Relaxed point defects in Be2SnSiP4 (I-4)

Each is one defect in a periodic cell, named by the atoms that it adds and removes. Nearby atoms may have rearranged, and its site needn't be the most stable one. Unless it was free, the lattice is the bulk crystal's, which may come from another functional.

One interstitial Be atom (Be13P24Si6Sn6, charge +2), relaxed in r2SCAN:
49
Lattice="2.6311 -7.8934 -5.2704 2.6311 7.8934 -5.2704 7.8934 -2.6311 5.2704" pbc="T T T"
Be 5.306 -2.672 -7.912
P 6.686 -1.48 -6.681
P 3.875 1.504 -6.68
P 3.883 -3.884 -6.637
Be 2.657 -2.638 -5.277
Be 7.893 -2.635 -5.303
Sn 5.275 0.003 -5.279
Be 2.651 2.628 -5.3
Sn 5.35 -5.341 -5.189
P 3.777 -6.729 -3.871
P 6.771 -3.814 -3.868
P 3.819 -1.45 -3.885
P 9.038 -1.411 -3.914
P 6.74 1.446 -3.891
P 3.797 3.829 -3.903
P 11.919 -3.872 -3.834
Be 10.557 -5.272 -2.654
Be 2.657 -5.25 -2.667
Be 2.653 -0.039 -2.653
Be 7.9 0.013 -2.68
Si 5.26 2.637 -2.668
Si 5.274 -7.909 -2.643
Be 7.896 -5.242 -2.629
Si 5.276 -2.636 -2.63
Si 10.506 -2.524 -2.638
P 6.486 -6.423 -1.421
P 4.076 -4.112 -1.417
P 9.325 -4.015 -1.379
P 1.226 -1.178 -1.413
P 6.497 -1.14 -1.418
P 9.356 1.121 -1.444
P 4.074 1.152 -1.426
P 6.446 4.127 -1.44
Sn 7.903 2.625 -0.173
Sn 7.91 -7.887 -0.023
Be 5.271 -5.277 -0.043
Sn 2.662 -2.636 -0.019
Be 0.037 -0.034 -0.041
Be 5.258 -0.01 -0.043
Sn 7.821 -2.592 0.067
P 9.385 -6.459 1.37
P 6.413 -4.108 1.394
P 4.126 -1.188 1.385
P 9.421 -1.23 1.38
P 6.534 1.218 1.444
Si 7.922 -5.273 2.615
Be 5.269 -2.642 2.596
Si 7.95 -0.112 2.658
P 6.68 -1.523 3.876

One interstitial Si atom (Be12P24Si7Sn6, charge +4), loosely relaxed in r2SCAN:
49
Lattice="2.6311 -7.8934 -5.2704 2.6311 7.8934 -5.2704 7.8934 -2.6311 5.2704" pbc="T T T"
Be 5.388 -2.687 -7.897
Si 7.909 -0.024 -7.906
P 6.692 -1.47 -6.665
P 3.898 1.544 -6.666
P 3.893 -3.928 -6.632
Be 7.893 -2.628 -5.298
Sn 5.278 0.014 -5.276
Be 2.654 2.636 -5.294
Be 2.667 -2.632 -5.218
Sn 5.41 -5.405 -5.108
P 6.785 -3.8 -3.861
P 3.841 -1.45 -3.884
P 9.02 -1.379 -3.924
P 6.738 1.447 -3.891
P 3.802 3.836 -3.916
P 3.758 -6.747 -3.849
P 11.869 -3.87 -3.8
Be 2.668 -5.231 -2.665
Be 2.65 -0.067 -2.673
Be 7.898 0.033 -2.687
Si 5.258 2.643 -2.691
Si 10.54 -5.265 -2.62
Be 7.828 -5.23 -2.605
Si 5.271 -2.647 -2.624
Si 10.497 -2.416 -2.624
P 9.386 1.102 -1.463
P 4.044 1.168 -1.469
P 6.412 4.148 -1.455
P 6.477 -6.429 -1.413
P 4.085 -4.119 -1.418
P 9.341 -3.949 -1.355
P 1.245 -1.191 -1.428
P 6.498 -1.133 -1.443
Sn 7.907 2.628 -0.293
Be 5.156 -0.075 -0.142
Be 0.117 0.007 -0.11
Sn 7.909 -7.881 -0.027
Be 5.26 -5.288 -0.046
Sn 2.678 -2.641 -0.035
Sn 7.723 -2.556 0.14
P 9.386 -6.468 1.366
P 6.385 -4.14 1.408
P 9.441 -1.261 1.363
P 4.134 -1.183 1.387
P 6.583 1.221 1.477
Si 7.936 -5.274 2.603
Be 5.259 -2.652 2.592
Si 7.973 -0.201 2.675
P 6.659 -1.554 3.888

One interstitial Si atom (Be12P24Si7Sn6, charge +2), loosely relaxed in r2SCAN:
49
Lattice="2.6311 -7.8934 -5.2704 2.6311 7.8934 -5.2704 7.8934 -2.6311 5.2704" pbc="T T T"
Be 5.297 -2.593 -7.917
Be 5.241 2.635 -7.91
Si 7.835 0.077 -7.826
P 3.836 1.477 -6.664
P 3.918 -3.722 -6.622
P 6.685 -1.45 -6.648
Be 2.66 -2.636 -5.256
Be 7.873 -2.607 -5.254
Sn 5.25 0.014 -5.254
Be 7.868 2.639 -5.267
Sn 5.206 5.205 -5.329
Sn 5.272 -5.238 -5.22
Sn 10.49 0.038 -5.221
P 3.767 -6.68 -3.865
P 12.006 -3.817 -3.884
P 3.784 -1.421 -3.855
P 9.04 -1.441 -3.853
P 6.726 1.442 -3.856
P 3.767 3.83 -3.865
P 6.741 -3.791 -3.835
Be 7.866 -5.228 -2.616
Si 5.232 -2.626 -2.617
Si 10.55 -2.619 -2.649
Be 2.624 -0.009 -2.643
Be 7.891 0.02 -2.636
Si 5.245 2.63 -2.645
Si 10.531 2.631 -2.621
Be 7.806 5.15 -2.555
P 9.412 -4.179 -1.459
P 6.471 -6.377 -1.372
P 4.05 -4.121 -1.401
P 6.473 -1.169 -1.379
P 1.204 -1.141 -1.409
P 3.992 1.193 -1.424
P 9.319 1.156 -1.408
P 9.332 -9.305 -1.345
P 6.402 4.076 -1.344
Sn 8.026 -2.715 -0.082
Be 5.162 0.076 -0.096
Be 0.026 -0.022 -0.003
Be 10.532 0.01 -0.026
Sn 7.923 2.64 -0.024
P 9.371 -6.443 1.409
P 6.44 -4.062 1.388
P 3.969 -1.198 1.416
Si 6.291 -1.229 1.377
P 9.392 -1.177 1.396
P 6.435 1.247 1.448
Si 8.003 0.068 2.711

One interstitial Si atom (Be12P24Si7Sn6, charge +3, atomic moments summing to 0.6 μB), loosely relaxed in r2SCAN:
49
Lattice="2.6311 -7.8934 -5.2704 2.6311 7.8934 -5.2704 7.8934 -2.6311 5.2704" pbc="T T T"
Be 5.306 -2.588 -7.917
Be 5.231 2.625 -7.924
Si 7.822 0.076 -7.827
P 3.844 1.477 -6.663
P 3.936 -3.696 -6.599
P 6.691 -1.456 -6.648
Sn 5.194 5.178 -5.353
Sn 5.255 0.009 -5.256
Be 2.649 2.641 -5.302
Be 7.852 2.633 -5.276
Sn 5.273 -5.234 -5.202
Be 2.658 -2.625 -5.241
Be 7.876 -2.608 -5.25
Sn 10.47 0.043 -5.235
P 3.753 -6.693 -3.882
P 12 -3.825 -3.879
P 3.769 3.831 -3.858
P 6.745 -3.787 -3.823
P 3.795 -1.417 -3.845
P 9.04 -1.446 -3.849
P 6.732 1.432 -3.846
Si 5.257 2.64 -2.652
Be 7.846 -5.23 -2.597
Si 5.226 -2.637 -2.606
Si 10.552 -2.614 -2.642
Be 2.631 -0.008 -2.644
Be 7.913 0.025 -2.63
Be 7.797 5.134 -2.587
P 9.342 -9.283 -1.396
P 6.457 -6.379 -1.379
P 9.407 -4.168 -1.448
P 4.042 -4.14 -1.415
P 1.208 -1.143 -1.419
P 3.996 1.217 -1.43
P 9.335 1.151 -1.413
P 6.472 -1.179 -1.333
P 6.413 4.081 -1.339
Be 5.128 0.074 -0.113
Sn 8.026 -2.714 -0.046
Sn 7.939 2.632 -0.039
Be 10.535 5.214 -0.025
P 9.364 -6.445 1.395
P 6.425 -4.062 1.377
P 3.955 -1.194 1.386
Si 6.248 -1.188 1.386
P 9.401 -1.16 1.408
P 6.471 1.212 1.48
Si 7.903 -5.261 2.645
Si 8.055 0.093 2.739

One interstitial Si atom (Be12P24Si7Sn6, charge +1, atomic moments summing to 0.4 μB), loosely relaxed in r2SCAN:
49
Lattice="2.6311 -7.8934 -5.2704 2.6311 7.8934 -5.2704 7.8934 -2.6311 5.2704" pbc="T T T"
Be 5.308 -2.578 -7.914
Si 7.808 0.104 -7.839
P 3.837 1.485 -6.664
P 3.914 -3.693 -6.628
P 6.687 -1.431 -6.642
Be 2.636 -2.619 -5.272
Be 7.887 -2.599 -5.264
Be 7.887 2.615 -5.281
Sn 5.207 5.175 -5.338
Sn 5.277 -5.221 -5.233
Sn 5.236 0.011 -5.244
Sn 10.507 0.031 -5.239
P 3.747 -6.659 -3.885
P 6.766 -3.799 -3.852
P 12.029 -3.792 -3.86
P 3.775 -1.435 -3.857
P 9.058 -1.438 -3.864
P 6.729 1.445 -3.871
P 3.752 3.824 -3.864
Be 7.905 0.021 -2.662
Si 5.243 2.628 -2.661
Be 2.623 -5.262 -2.642
Be 7.896 -5.22 -2.611
Si 5.257 -2.623 -2.648
Si 10.532 -2.625 -2.623
Be 2.631 -0.02 -2.637
Si 10.543 2.58 -2.633
Be 7.879 4.976 -2.557
P 6.469 -1.14 -1.457
P 9.355 -9.31 -1.364
P 6.481 -6.38 -1.387
P 4.087 -4.126 -1.414
P 9.341 -4.107 -1.394
P 1.198 -1.165 -1.421
P 9.317 1.142 -1.395
P 4.005 1.189 -1.423
P 6.403 4.07 -1.357
Be 5.243 0.091 -0.169
Sn 7.901 -2.61 0.008
Be 0.04 -0.04 -0.003
Be 10.526 -0.003 -0.019
Sn 7.932 2.66 0.004
P 9.4 -6.469 1.406
P 6.454 -4.151 1.398
P 3.904 -1.166 1.401
P 9.43 -1.189 1.413
P 6.431 1.224 1.445
Si 6.086 -1.135 1.592
Si 8.043 0.074 2.683

One interstitial Sn atom (Be12P24Si6Sn7, charge +4), loosely relaxed in r2SCAN:
49
Lattice="2.6311 -7.8934 -5.2704 2.6311 7.8934 -5.2704 7.8934 -2.6311 5.2704" pbc="T T T"
Be 5.241 2.61 -7.905
Be 5.304 -2.597 -7.837
P 3.854 -3.812 -6.692
P 6.692 -1.422 -6.629
P 3.812 1.583 -6.585
Be 2.653 -7.849 -5.259
Sn 5.232 -5.331 -5.314
Be 7.847 -2.617 -5.29
Sn 5.211 0.009 -5.276
Sn 10.498 0.009 -5.268
Be 7.908 2.56 -5.291
Be 2.839 2.728 -5.083
P 6.705 -3.872 -3.954
P 3.734 -1.507 -3.949
P 9.072 -1.472 -3.855
P 3.788 -6.692 -3.847
P 6.738 1.394 -3.841
P 12.104 -3.642 -3.669
P 3.923 3.907 -3.726
Be 7.439 -0.432 -3.034
Si 5.098 -2.852 -2.803
Be 7.821 -5.227 -2.685
Be 2.713 -0.07 -2.678
Si 5.262 -7.877 -2.626
Si 5.327 2.617 -2.56
Si 10.527 -2.545 -2.511
P 9.339 -4.172 -1.473
P 4.054 1.131 -1.452
P 9.3 -9.382 -1.361
P 6.502 -6.416 -1.428
P 4.017 -4.183 -1.373
P 6.253 -1.418 -1.43
P 1.25 -1.098 -1.392
P 6.463 4.176 -1.386
P 9.803 1.782 -0.906
Sn 8.074 0.127 -0.609
Be 10.488 -5.348 -0.076
Be 5.15 -0.066 -0.057
Sn 7.81 -2.909 -0.038
Sn 2.686 -2.605 0.004
Sn 7.886 3.069 0.238
P 9.281 -1.216 1.336
P 6.523 1.146 1.289
P 9.375 -6.494 1.391
P 4.121 -1.183 1.437
P 6.342 -4.135 1.466
Si 8.013 -5.159 2.544
Be 5.271 -2.601 2.653
Si 7.882 -0.032 2.706

One interstitial Sn atom (Be12P24Si6Sn7, charge +2), loosely relaxed in r2SCAN:
49
Lattice="2.6311 -7.8934 -5.2704 2.6311 7.8934 -5.2704 7.8934 -2.6311 5.2704" pbc="T T T"
Be 5.32 -2.58 -7.916
Be 5.238 2.652 -7.903
Si 7.811 0.087 -7.821
P 3.829 1.484 -6.663
P 3.98 -3.675 -6.573
P 6.682 -1.441 -6.635
Sn 5.233 0.007 -5.257
Be 7.847 2.616 -5.292
Sn 5.169 5.217 -5.333
Sn 5.293 -5.248 -5.197
Be 2.678 -2.637 -5.233
Be 7.864 -2.597 -5.243
Sn 10.482 0.059 -5.209
P 12.045 -3.808 -3.896
P 9.054 -1.448 -3.856
P 6.711 1.44 -3.862
P 3.747 3.826 -3.878
P 3.758 -6.65 -3.84
P 6.744 -3.782 -3.826
P 3.766 -1.405 -3.845
Si 10.585 -2.621 -2.669
Be 2.589 -0.004 -2.654
Be 7.896 0.018 -2.658
Si 5.219 2.628 -2.66
Be 7.866 -5.216 -2.622
Si 5.215 -2.626 -2.63
Si 10.536 2.622 -2.616
Be 7.766 5.041 -2.483
P 9.492 -4.246 -1.522
P 3.959 1.198 -1.457
P 6.473 -6.379 -1.381
P 4.037 -4.104 -1.392
P 6.476 -1.169 -1.44
P 1.185 -1.134 -1.42
P 9.306 1.153 -1.413
P 6.357 4.041 -1.314
P 9.383 -9.276 -1.235
Sn 8.102 -2.802 -0.206
Be 5.12 0.104 -0.138
Be 0.066 -0.006 0.026
Be 10.506 0.002 -0.025
Sn 7.938 2.66 -0.015
P 9.376 -6.436 1.42
P 6.446 -4.14 1.361
Sn 6.372 -1.338 1.372
P 3.864 -1.153 1.385
P 9.363 -1.174 1.4
P 6.452 1.323 1.46
Si 8.039 0.153 2.793

One interstitial Sn atom (Be12P24Si6Sn7, charge +3, atomic moments summing to 0.6 μB), loosely relaxed in r2SCAN:
49
Lattice="2.6311 -7.8934 -5.2704 2.6311 7.8934 -5.2704 7.8934 -2.6311 5.2704" pbc="T T T"
Si 7.888 0.009 -7.898
Be 5.212 2.593 -7.901
Be 5.289 -2.599 -7.838
P 3.837 -3.812 -6.7
P 6.684 -1.429 -6.633
P 3.787 1.561 -6.587
Be 2.654 -7.86 -5.268
Sn 5.225 -5.328 -5.325
Be 7.833 -2.63 -5.281
Sn 5.206 0.001 -5.268
Sn 10.491 0.009 -5.257
Be 7.894 2.553 -5.288
Be 2.851 2.706 -5.062
P 3.782 -6.695 -3.852
P 6.686 -3.89 -3.942
P 3.736 -1.516 -3.947
P 9.048 -1.476 -3.86
P 6.732 1.386 -3.845
P 12.076 -3.645 -3.671
P 3.924 3.891 -3.711
Be 7.407 -0.445 -2.984
Be 7.845 -5.271 -2.715
Si 5.091 -2.86 -2.749
Be 2.741 -0.027 -2.707
Si 10.495 -2.558 -2.508
Si 5.347 2.616 -2.548
P 9.303 -4.175 -1.461
P 9.299 -9.378 -1.361
P 6.494 -6.422 -1.429
P 3.974 -4.221 -1.37
P 6.215 -1.426 -1.449
P 1.3 -1.041 -1.419
P 4.065 1.14 -1.447
P 6.474 4.174 -1.377
Sn 8.273 0.184 -0.764
P 9.962 1.941 -0.77
Be 10.479 -5.336 -0.071
Be 5.169 -0.08 -0.072
Sn 7.777 -2.862 -0.05
Sn 2.674 -2.606 -0.001
Sn 7.864 3.023 0.247
P 9.274 -1.229 1.333
P 6.502 1.107 1.263
P 9.366 -6.486 1.398
P 4.118 -1.184 1.428
P 6.343 -4.136 1.466
Si 8.024 -5.129 2.566
Be 5.27 -2.604 2.651
Si 7.874 -0.033 2.68

One interstitial Sn atom (Be12P24Si6Sn7, charge +1, atomic moments summing to 0.4 μB), loosely relaxed in r2SCAN:
49
Lattice="2.6311 -7.8934 -5.2704 2.6311 7.8934 -5.2704 7.8934 -2.6311 5.2704" pbc="T T T"
Be 5.31 -2.577 -7.911
Be 5.238 2.648 -7.902
Si 7.819 0.083 -7.82
P 3.826 1.49 -6.662
P 3.956 -3.669 -6.579
P 6.68 -1.442 -6.627
Be 7.841 2.626 -5.29
Sn 5.172 5.229 -5.312
Sn 5.296 -5.241 -5.213
Be 2.67 -2.644 -5.229
Be 7.857 -2.598 -5.234
Sn 5.226 0.01 -5.242
Sn 10.483 0.051 -5.211
P 12.068 -3.793 -3.9
P 6.716 1.452 -3.865
P 3.734 3.823 -3.867
P 3.763 -6.656 -3.842
P 6.739 -3.774 -3.815
P 3.745 -1.412 -3.844
P 9.047 -1.449 -3.845
Si 10.593 -2.626 -2.671
Be 7.887 0.025 -2.655
Si 5.22 2.631 -2.652
Be 7.869 -5.23 -2.636
Si 5.209 -2.608 -2.621
Be 2.592 -0.001 -2.642
Si 10.519 2.622 -2.611
Be 7.757 5.061 -2.487
P 9.543 -4.301 -1.57
P 6.421 -1.103 -1.467
P 6.468 -6.368 -1.378
P 4.034 -4.104 -1.392
P 1.179 -1.131 -1.423
P 9.306 1.139 -1.401
P 3.978 1.186 -1.445
P 9.379 -9.286 -1.25
P 6.355 4.056 -1.311
Sn 8.136 -2.82 -0.263
Be 5.134 0.128 -0.102
Be 0.069 0.007 0.017
Be 10.507 0.006 -0.018
Sn 7.936 2.661 -0.003
Sn 6.423 -1.399 1.314
P 9.37 -6.437 1.423
P 6.408 -4.16 1.396
P 3.894 -1.163 1.407
P 9.398 -1.148 1.43
P 6.431 1.294 1.433
Si 8.035 0.145 2.775

P in place of one Be atom (Be11P25Si6Sn6, charge +3), loosely relaxed in r2SCAN:
48
Lattice="2.6311 -7.8934 -5.2704 2.6311 7.8934 -5.2704 7.8934 -2.6311 5.2704" pbc="T T T"
Be 5.335 -2.655 -7.915
Si 7.926 -0.061 -7.86
Be 5.193 2.664 -7.91
P 3.836 -3.74 -6.679
P 6.668 -1.48 -6.655
P 3.846 1.485 -6.67
P 2.631 -7.89 -5.271
Sn 5.324 -5.191 -5.339
Be 7.876 -2.649 -5.284
Sn 5.243 0.002 -5.251
Be 7.87 2.613 -5.296
Sn 10.454 0.053 -5.202
Sn 5.324 5.195 -5.206
P 3.838 -6.647 -3.863
P 11.954 -3.87 -3.861
P 6.734 -3.824 -3.852
P 3.762 -1.436 -3.856
P 9.013 -1.449 -3.876
P 6.734 1.429 -3.877
P 3.782 3.798 -3.872
Be 7.863 -0.011 -2.651
Be 2.665 0.063 -2.65
Si 10.447 2.612 -2.659
Be 7.869 5.183 -2.65
Be 7.903 -5.258 -2.65
Si 5.252 -2.619 -2.634
Si 10.483 -2.566 -2.602
Si 5.27 2.614 -2.641
P 9.278 -9.328 -1.406
P 6.463 -6.402 -1.423
P 4.054 -4.124 -1.431
P 9.323 -4.103 -1.417
P 1.253 -1.179 -1.402
P 6.46 -1.157 -1.398
P 4.076 1.149 -1.392
P 9.316 1.126 -1.411
P 6.446 4.1 -1.393
Sn 7.843 2.566 -0.063
Be 10.518 -5.232 -0.018
Sn 7.896 -2.62 -0.016
Be 5.277 -0.01 -0.01
Be 10.53 -0.004 -0.023
P 9.363 -6.41 1.4
P 6.405 -4.064 1.372
P 4.14 -1.199 1.417
P 9.382 -1.199 1.389
P 6.414 1.176 1.425
Si 7.965 0.035 2.607

P in place of one Be atom (Be11P25Si6Sn6, charge +1), loosely relaxed in r2SCAN:
48
Lattice="2.6311 -7.8934 -5.2704 2.6311 7.8934 -5.2704 7.8934 -2.6311 5.2704" pbc="T T T"
Be 5.259 -2.649 -7.879
Si 8.036 -0.13 -7.875
P 6.722 -1.523 -6.655
P 3.876 1.496 -6.669
P 3.832 -3.806 -6.62
Be 7.902 -2.662 -5.261
Sn 5.333 -0.016 -5.272
Be 7.867 2.584 -5.301
Sn 5.194 5.282 -5.271
Be 2.626 7.876 -5.258
Sn 5.272 -5.301 -5.25
P 6.741 -3.849 -3.861
P 12.003 -3.846 -3.859
P 3.786 -1.423 -3.895
P 9.058 -1.429 -3.879
P 6.74 1.442 -3.859
P 3.774 3.823 -3.855
P 3.967 -6.913 -3.828
P 2.634 -5.276 -2.829
Si 5.265 -2.624 -2.683
Si 10.525 -2.63 -2.678
Be 2.625 0.015 -2.659
Be 7.905 -5.278 -2.633
Be 7.897 -0.002 -2.649
Si 5.258 2.63 -2.618
Si 10.372 2.76 -2.63
Be 7.888 5.257 -2.609
P 9.332 -9.361 -1.352
P 6.483 -6.436 -1.393
P 4.014 -4.125 -1.413
P 9.333 -4.079 -1.396
P 6.454 -1.167 -1.416
P 1.173 -1.107 -1.408
P 4.052 1.138 -1.397
P 9.294 1.187 -1.408
P 6.466 4.094 -1.377
Sn 7.911 -7.854 0.03
Be 10.525 -5.23 -0.019
Sn 7.877 -2.623 -0.005
Be 5.268 -0.021 -0.015
Be 10.527 0.062 -0.03
Sn 7.869 2.613 0.028
P 9.204 -6.214 1.423
P 6.303 -3.982 1.357
P 4.187 -1.291 1.37
P 9.371 -1.184 1.371
P 6.412 1.166 1.421
Si 7.903 -0.008 2.657

P in place of one Be atom (Be11P25Si6Sn6, charge +2, atomic moments summing to 0.4 μB), loosely relaxed in r2SCAN:
48
Lattice="2.6311 -7.8934 -5.2704 2.6311 7.8934 -5.2704 7.8934 -2.6311 5.2704" pbc="T T T"
Be 5.334 -2.654 -7.923
Si 7.915 -0.047 -7.885
Be 5.191 2.657 -7.911
P 3.841 -3.743 -6.679
P 6.671 -1.478 -6.671
P 3.837 1.48 -6.671
Sn 5.322 -5.201 -5.325
Be 7.887 -2.634 -5.297
Sn 5.255 0.004 -5.258
Be 7.878 2.622 -5.293
Sn 10.453 0.077 -5.234
Sn 5.333 5.187 -5.222
P 3.834 -6.63 -3.858
P 11.952 -3.875 -3.854
P 6.746 -3.803 -3.866
P 3.769 -1.438 -3.858
P 9.019 -1.434 -3.889
P 6.744 1.433 -3.878
P 3.785 3.793 -3.877
Be 7.893 -5.25 -2.653
Be 7.868 -0.014 -2.652
Si 5.258 -2.625 -2.625
Si 10.483 -2.572 -2.617
Be 2.666 0.049 -2.65
Si 5.266 2.607 -2.641
Si 10.465 2.617 -2.637
Be 7.88 5.198 -2.637
P 9.257 -9.293 -1.397
P 6.436 -6.375 -1.443
P 4.066 -4.152 -1.441
P 9.318 -4.106 -1.416
P 1.292 -1.214 -1.391
P 6.462 -1.152 -1.391
P 4.072 1.143 -1.386
P 9.306 1.126 -1.404
P 6.447 4.098 -1.405
Be 10.518 -5.238 -0.016
Sn 7.887 -2.627 -0.008
Be 5.268 -0.017 0
Be 10.522 -0.01 -0.019
Sn 7.838 2.578 -0.049
P 10.528 5.239 -0.013
P 9.362 -6.413 1.407
P 6.406 -4.068 1.396
P 4.14 -1.208 1.425
P 9.375 -1.202 1.4
P 6.403 1.17 1.434
Si 7.945 0.033 2.622

P in place of one Sn atom (Be12P25Si6Sn5, charge +1), loosely relaxed in r2SCAN:
48
Lattice="2.6311 -7.8934 -5.2704 2.6311 7.8934 -5.2704 7.8934 -2.6311 5.2704" pbc="T T T"
Be 5.225 -2.602 -7.866
Si 7.868 0.043 -7.863
P 3.828 -3.803 -6.668
P 6.569 -1.341 -6.513
P 3.977 1.356 -6.521
Sn 5.268 -5.258 -5.27
Be 2.665 -2.614 -5.299
P 5.261 -0.001 -5.267
Be 7.885 -2.622 -5.245
Be 2.645 2.605 -5.245
P 3.925 -1.314 -4.011
P 6.605 1.313 -4.024
P 3.789 -6.694 -3.874
P 6.752 -3.836 -3.865
P 12.011 -3.841 -3.888
P 9.12 -1.451 -3.839
P 3.769 3.865 -3.845
Si 5.313 -2.589 -2.662
Be 2.656 0.029 -2.69
Be 7.883 -0.042 -2.679
Si 5.215 2.6 -2.662
Be 2.678 -5.282 -2.612
Be 7.907 -5.273 -2.646
Si 10.576 -2.679 -2.591
Si 10.525 2.622 -2.637
Be 7.881 5.246 -2.644
P 6.491 -6.412 -1.39
P 9.312 -4.12 -1.392
P 4.062 -4.049 -1.436
P 1.235 -1.155 -1.441
P 6.473 -1.144 -1.384
P 4.04 1.147 -1.399
P 9.32 1.124 -1.43
P 6.445 4.083 -1.434
Be 5.234 -5.285 -0.064
Sn 7.934 -7.88 0.009
Sn 7.864 -2.659 0.007
Sn 2.623 -2.617 0.001
Be 0.02 -0.004 -0.033
Be 5.238 -0.006 0.007
Sn 7.888 2.609 -0.011
P 9.407 -6.453 1.435
P 6.382 -4.111 1.401
P 4.059 -1.197 1.448
P 9.343 -1.206 1.391
P 6.413 1.187 1.399
Si 7.878 -0.013 2.636
P 6.68 -1.488 3.868

Be in place of one P atom (Be13P23Si6Sn6, charge +1), loosely relaxed in r2SCAN:
48
Lattice="2.6311 -7.8934 -5.2704 2.6311 7.8934 -5.2704 7.8934 -2.6311 5.2704" pbc="T T T"
Be 6.053 0.772 -8.795
Be 5.344 -2.668 -7.831
Si 7.806 -0.085 -7.789
P 4.057 1.423 -6.796
P 3.843 -3.797 -6.67
P 6.756 -1.626 -6.52
Sn 10.474 -0.004 -5.288
Be 7.874 2.626 -5.275
Be 2.737 2.668 -5.311
Be 7.885 -2.798 -5.175
Sn 5.35 -0.067 -5.223
Sn 4.876 -5.482 -5.102
P 6.588 -3.968 -3.868
P 9.051 -1.469 -3.853
P 3.77 -1.425 -3.892
P 3.832 3.837 -3.855
P 12.203 -3.687 -3.819
P 6.723 1.454 -3.821
Si 5.257 -2.616 -2.654
Si 10.559 -2.606 -2.656
Be 2.659 0.042 -2.68
Be 7.85 -5.279 -2.649
Be 7.897 0.003 -2.636
Si 5.237 2.627 -2.553
Be 2.479 -4.889 -2.537
P 9.322 -4.076 -1.452
P 1.24 -1.143 -1.462
P 6.431 -6.435 -1.389
P 4.052 -4.057 -1.389
P 6.45 -1.128 -1.415
P 9.393 1.158 -1.427
P 6.515 4.109 -1.367
P 3.95 1.189 -1.33
Be 10.527 -5.223 -0.081
Sn 2.637 -2.574 0.034
Sn 7.898 -2.598 -0.041
Be 5.235 0.046 -0.031
Sn 8.002 2.655 -0.028
P 9.319 -6.38 1.309
P 9.401 -1.171 1.339
P 6.398 -4.02 1.36
P 4.088 -1.136 1.418
P 6.46 1.257 1.36
Si 7.866 -5.214 2.588
Be 5.214 -2.617 2.576
Si 7.925 0.06 2.572
P 6.627 -1.396 3.756
Be 7.74 -2.676 4.947

Be in place of one P atom (Be13P23Si6Sn6, charge +3), loosely relaxed in r2SCAN:
48
Lattice="2.6311 -7.8934 -5.2704 2.6311 7.8934 -5.2704 7.8934 -2.6311 5.2704" pbc="T T T"
Be 5.294 -2.665 -7.904
Be 5.411 -0.038 -7.857
P 6.742 -1.327 -6.775
P 4.013 1.376 -6.839
P 3.892 -3.846 -6.601
Be 7.923 -2.684 -5.279
Be 2.677 -2.608 -5.342
Be 2.676 2.691 -5.268
Sn 5.21 -5.435 -5.1
Sn 5.322 0.016 -5.111
P 6.711 -3.83 -3.885
P 11.985 -3.791 -3.922
P 3.784 -1.445 -3.879
P 9.019 -1.384 -3.925
P 3.828 3.865 -3.886
P 6.767 1.519 -3.833
Si 5.396 -7.725 -2.771
Be 7.946 -5.199 -2.67
Si 10.45 -2.612 -2.713
Be 2.678 0.04 -2.669
Be 7.906 0.029 -2.664
Si 5.292 -2.595 -2.642
Si 5.248 2.675 -2.595
Be 2.487 -4.917 -2.522
P 1.25 -1.14 -1.46
P 9.401 1.143 -1.46
P 6.516 -6.327 -1.432
P 4.079 -4.067 -1.415
P 9.354 -4.078 -1.427
P 6.513 -1.13 -1.43
P 4.063 1.157 -1.376
P 6.512 4.148 -1.417
Be 10.316 5.103 -0.3
Sn 7.884 -7.867 -0.052
Be 5.333 0.026 -0.058
Sn 7.892 2.541 -0.109
Be 5.273 -5.22 -0.029
Sn 2.651 -2.584 -0.011
Sn 7.925 -2.596 -0.034
P 9.347 -6.387 1.309
P 4.16 -1.148 1.336
P 6.428 -4.012 1.355
P 9.429 -1.184 1.357
P 6.466 1.223 1.399
Si 7.888 -5.212 2.585
Be 5.278 -2.605 2.592
Si 7.97 0.034 2.594
P 6.683 -1.399 3.791

Be in place of one P atom (Be13P23Si6Sn6, charge -1), loosely relaxed in r2SCAN:
48
Lattice="2.6311 -7.8934 -5.2704 2.6311 7.8934 -5.2704 7.8934 -2.6311 5.2704" pbc="T T T"
P 4.614 -0.599 -8.865
Si 7.89 -0.092 -7.904
Be 5.361 -2.515 -7.823
Be 5.124 2.675 -7.841
P 3.857 -3.766 -6.693
P 6.789 -1.526 -6.513
P 3.805 1.59 -6.508
Sn 5.282 0.004 -5.257
Sn 10.479 -0.026 -5.296
Be 7.875 2.598 -5.316
Sn 5.262 5.254 -5.274
Be 7.891 -2.749 -5.195
Sn 4.914 -5.474 -5.127
P 6.611 -3.957 -3.899
P 3.776 -1.447 -3.892
P 9.043 -1.452 -3.846
P 6.699 1.467 -3.844
P 3.764 3.904 -3.814
Be 3.614 -7.051 -3.708
Be 7.879 -5.279 -2.678
Si 5.24 -2.67 -2.657
Be 2.636 0.017 -2.671
Si 10.506 2.563 -2.694
Si 10.597 -2.476 -2.576
Be 7.861 0.007 -2.648
Si 5.215 2.652 -2.571
P 9.356 -4.073 -1.47
P 1.204 -1.217 -1.485
P 6.466 -6.45 -1.428
P 4.013 -4.142 -1.436
P 6.44 -1.17 -1.427
P 3.967 1.184 -1.359
P 9.299 1.154 -1.415
P 6.482 4.103 -1.385
Be 10.264 5.044 -0.365
Be 10.514 -5.261 -0.059
Sn 7.904 -2.622 -0.043
Be 5.243 0.018 -0.045
Be 10.48 0.086 0.069
Sn 8.077 2.789 0.06
P 9.356 -6.492 1.34
P 6.432 -4.098 1.341
P 6.452 1.251 1.327
P 4.151 -1.234 1.371
P 9.337 -1.174 1.401
Be 5.233 -2.685 2.553
Si 7.878 0.067 2.599
P 6.61 -1.437 3.754
